Relaxed structures: P63/mmc Nb2AlC(10-10) on F-43m YNiBi(110)

2 cells of Nb2AlC(10-10) on 3 of YNiBi(110), with [1-210] along [001]; the film is strained by +3.8% and −2.1% in the plane and +0.1% along its normal. The learned potential PET-MAD placed the film on the substrate, for up to three pairs of terminations. DFT then relaxed up to 6 Å on each side of the interface, with the rest of the substrate held and the rest of the film rigid, and the same atoms of each slab alone.

The interface (20 Al, 30 Bi, 20 C, 40 Nb, 30 Ni and 30 Y atoms), relaxed in r2SCAN+rVV10:
170
Lattice="0 6.4275 0 -13.6348 0 0 0 0 50.4" pbc="T T F"
Bi -11.362 0.04 7.47
Bi -6.817 0.04 7.47
Bi -2.272 0.04 7.47
Y -11.365 3.206 7.641
Y -6.82 3.206 7.641
Y -2.275 3.206 7.641
Ni -9.093 1.529 7.795
Ni -4.548 1.529 7.795
Ni -0.004 1.529 7.795
Ni -11.363 4.821 9.848
Ni -6.818 4.821 9.848
Ni -2.273 4.821 9.848
Bi -9.092 3.231 9.878
Bi -4.548 3.231 9.878
Bi -0.003 3.231 9.878
Y -9.091 6.426 9.858
Y -4.546 6.426 9.858
Y -0.001 6.426 9.858
Bi -11.362 0 12.155
Bi -6.817 0 12.155
Bi -2.272 0 12.155
Ni -9.09 1.607 12.155
Ni -4.545 1.607 12.155
Ni 0 1.607 12.155
Y -11.362 3.214 12.155
Y -6.817 3.214 12.155
Y -2.272 3.214 12.155
Y -9.09 0 14.428
Y -4.545 0 14.428
Y 0 0 14.428
Bi -9.09 3.214 14.428
Bi -4.545 3.214 14.428
Bi 0 3.214 14.428
Ni -11.362 4.821 14.428
Ni -6.817 4.821 14.428
Ni -2.272 4.821 14.428
Bi -11.362 0 16.7
Bi -6.817 0 16.7
Bi -2.272 0 16.7
Ni -9.09 1.607 16.7
Ni -4.545 1.607 16.7
Ni 0 1.607 16.7
Y -11.362 3.214 16.7
Y -6.817 3.214 16.7
Y -2.272 3.214 16.7
Y -9.09 0 18.973
Y -4.545 0 18.973
Y 0 0 18.973
Bi -9.09 3.214 18.973
Bi -4.545 3.214 18.973
Bi 0 3.214 18.973
Ni -11.362 4.821 18.973
Ni -6.817 4.821 18.973
Ni -2.272 4.821 18.973
Bi -11.362 0 21.245
Bi -6.817 0 21.245
Bi -2.272 0 21.245
Ni -9.09 1.607 21.245
Ni -4.545 1.607 21.245
Ni 0 1.607 21.245
Y -11.362 3.214 21.245
Y -6.817 3.214 21.245
Y -2.272 3.214 21.245
Bi -9.09 3.192 23.487
Bi -4.519 3.198 23.512
Bi -0.028 3.198 23.512
Ni -11.393 4.805 23.505
Ni -6.787 4.805 23.506
Ni -2.273 4.818 23.536
Y -9.09 6.38 23.49
Y -4.511 6.419 23.546
Y -0.035 6.419 23.546
Ni -9.091 1.551 25.638
Y -11.409 3.161 25.735
Y -6.772 3.161 25.735
Ni -4.525 1.59 25.849
Ni -0.023 1.591 25.848
Y -2.274 3.255 25.842
Bi -11.417 6.386 25.782
Bi -6.765 6.385 25.783
Bi -2.274 0.043 25.93
Bi -9.091 3.138 27.788
Y -9.092 6.403 27.906
Bi -4.52 3.349 28.047
Bi -0.028 3.35 28.045
Ni -11.323 4.809 28.118
Ni -6.861 4.81 28.119
Ni -2.273 4.893 28.096
Y -13.583 0.193 28.331
Y -4.6 0.192 28.333
Nb -11.449 2.811 30.016
Nb -6.739 2.81 30.017
Nb -11.215 6.008 30.372
Nb -6.973 6.009 30.373
Al -9.094 1.411 30.54
Al -9.094 4.237 30.53
C -12.661 1.138 30.792
C -5.527 1.137 30.794
C -12.605 4.386 30.956
C -5.583 4.384 30.956
Nb -4.443 2.762 31.783
Nb -0.11 2.766 31.782
Nb -4.441 5.957 31.834
Nb -0.113 5.961 31.832
Al -9.094 5.999 32.488
Nb -11.341 1.165 32.733
Nb -6.849 1.16 32.735
Al -2.277 1.163 32.703
Al -2.277 4.355 32.698
Al -9.095 2.748 32.818
Nb -11.313 4.343 32.78
Nb -6.875 4.338 32.779
C -12.595 2.764 33.613
C -5.595 2.759 33.614
C -12.561 5.97 33.612
C -5.629 5.965 33.614
Nb -4.447 1.146 34.528
Nb -0.107 1.151 34.527
Nb -4.441 4.357 34.536
Nb -0.113 4.362 34.536
Al -9.092 1.085 34.839
Al -9.094 4.428 34.834
Nb -6.899 2.742 35.4
Nb -11.287 2.771 35.396
Al -2.277 2.761 35.375
Nb -11.287 5.984 35.396
Nb -6.899 5.956 35.4
Al -2.277 5.974 35.375
C -5.687 1.15 36.288
C -12.503 1.15 36.286
C -12.503 4.364 36.286
C -5.687 4.364 36.288
Nb -0.082 2.742 37.178
Al -9.095 2.766 37.202
Nb -4.472 2.769 37.174
Al -9.095 5.98 37.202
Nb -4.472 5.982 37.174
Nb -0.082 5.955 37.178
Nb -11.282 1.149 38.045
Nb -6.905 1.152 38.049
Nb -11.282 4.363 38.045
Nb -6.905 4.366 38.049
Al -2.278 1.151 38.075
Al -2.278 4.365 38.075
C -12.457 2.756 38.945
C -5.732 2.759 38.945
C -12.457 5.97 38.945
C -5.732 5.973 38.945
Nb -0.048 1.148 39.842
Al -9.098 1.155 39.768
Nb -4.507 1.152 39.84
Al -9.098 4.369 39.768
Nb -4.507 4.365 39.84
Nb -0.048 4.362 39.842
Al -2.279 2.76 40.628
Al -2.279 5.973 40.628
Nb -11.266 2.756 40.723
Nb -6.92 2.759 40.728
Nb -11.266 5.969 40.723
Nb -6.92 5.973 40.728
C -12.33 1.15 41.731
C -5.854 1.153 41.736
C -12.33 4.364 41.731
C -5.854 4.367 41.736
Nb -4.543 2.76 42.319
Nb -0.015 2.758 42.31
Nb -4.543 5.973 42.319
Nb -0.015 5.972 42.31
Al -2.278 1.155 42.95
Al -2.278 4.369 42.95

The strained slab of P63/mmc Nb2AlC(10-10) alone (20 Al, 20 C and 40 Nb atoms), relaxed in r2SCAN+rVV10:
80
Lattice="0 6.4275 0 -13.6348 0 0 0 0 26.88" pbc="T T F"
Al -9.098 1.086 6.606
Al -9.098 4.3 6.606
Nb -11.26 2.693 7.432
Nb -6.936 2.694 7.432
Nb -11.26 5.907 7.432
Nb -6.936 5.908 7.432
C -12.605 1.087 8.002
C -5.592 1.086 8.003
C -12.605 4.301 8.002
C -5.592 4.3 8.003
Nb -4.487 2.69 8.972
Nb -0.075 2.696 8.971
Nb -4.487 5.904 8.972
Nb -0.075 5.909 8.971
Al -9.098 2.692 9.193
Al -9.098 5.907 9.193
Al -2.281 1.087 9.828
Al -2.281 4.301 9.828
Nb -11.321 1.089 9.928
Nb -6.875 1.082 9.929
Nb -11.321 4.303 9.928
Nb -6.876 4.296 9.929
C -12.567 2.696 10.779
C -5.63 2.69 10.78
C -12.567 5.909 10.779
C -5.63 5.904 10.78
Al -9.098 1.085 11.717
Nb -4.444 1.083 11.683
Nb -0.117 1.088 11.682
Al -9.098 4.299 11.717
Nb -4.445 4.297 11.682
Nb -0.117 4.302 11.682
Al -2.281 2.696 12.528
Al -2.281 5.91 12.528
Nb -11.292 2.706 12.55
Nb -6.903 2.678 12.554
Nb -11.292 5.92 12.55
Nb -6.903 5.891 12.554
C -12.508 1.086 13.44
C -5.691 1.085 13.442
C -12.508 4.3 13.44
C -5.691 4.299 13.442
Nb -4.476 2.704 14.328
Nb -0.086 2.677 14.331
Nb -4.476 5.918 14.328
Nb -0.086 5.891 14.331
Al -9.099 2.701 14.356
Al -9.099 5.915 14.356
Nb -11.286 1.085 15.199
Nb -6.909 1.087 15.203
Al -2.282 1.087 15.229
Nb -11.286 4.298 15.199
Nb -6.909 4.301 15.203
Al -2.282 4.301 15.229
C -12.461 2.692 16.099
C -5.736 2.695 16.099
C -12.461 5.905 16.099
C -5.736 5.908 16.099
Al -9.102 1.091 16.922
Al -9.102 4.305 16.922
Nb -4.511 1.087 16.994
Nb -0.052 1.083 16.996
Nb -4.511 4.301 16.994
Nb -0.052 4.297 16.996
Al -2.283 2.695 17.782
Al -2.283 5.909 17.782
Nb -11.27 2.691 17.877
Nb -6.924 2.695 17.881
Nb -11.27 5.905 17.877
Nb -6.924 5.908 17.881
C -12.335 1.085 18.885
C -5.858 1.089 18.89
C -12.335 4.299 18.885
C -5.858 4.302 18.89
Nb -4.548 2.695 19.473
Nb -0.019 2.693 19.464
Nb -4.548 5.909 19.473
Nb -0.019 5.907 19.464
Al -2.282 1.091 20.104
Al -2.282 4.305 20.104
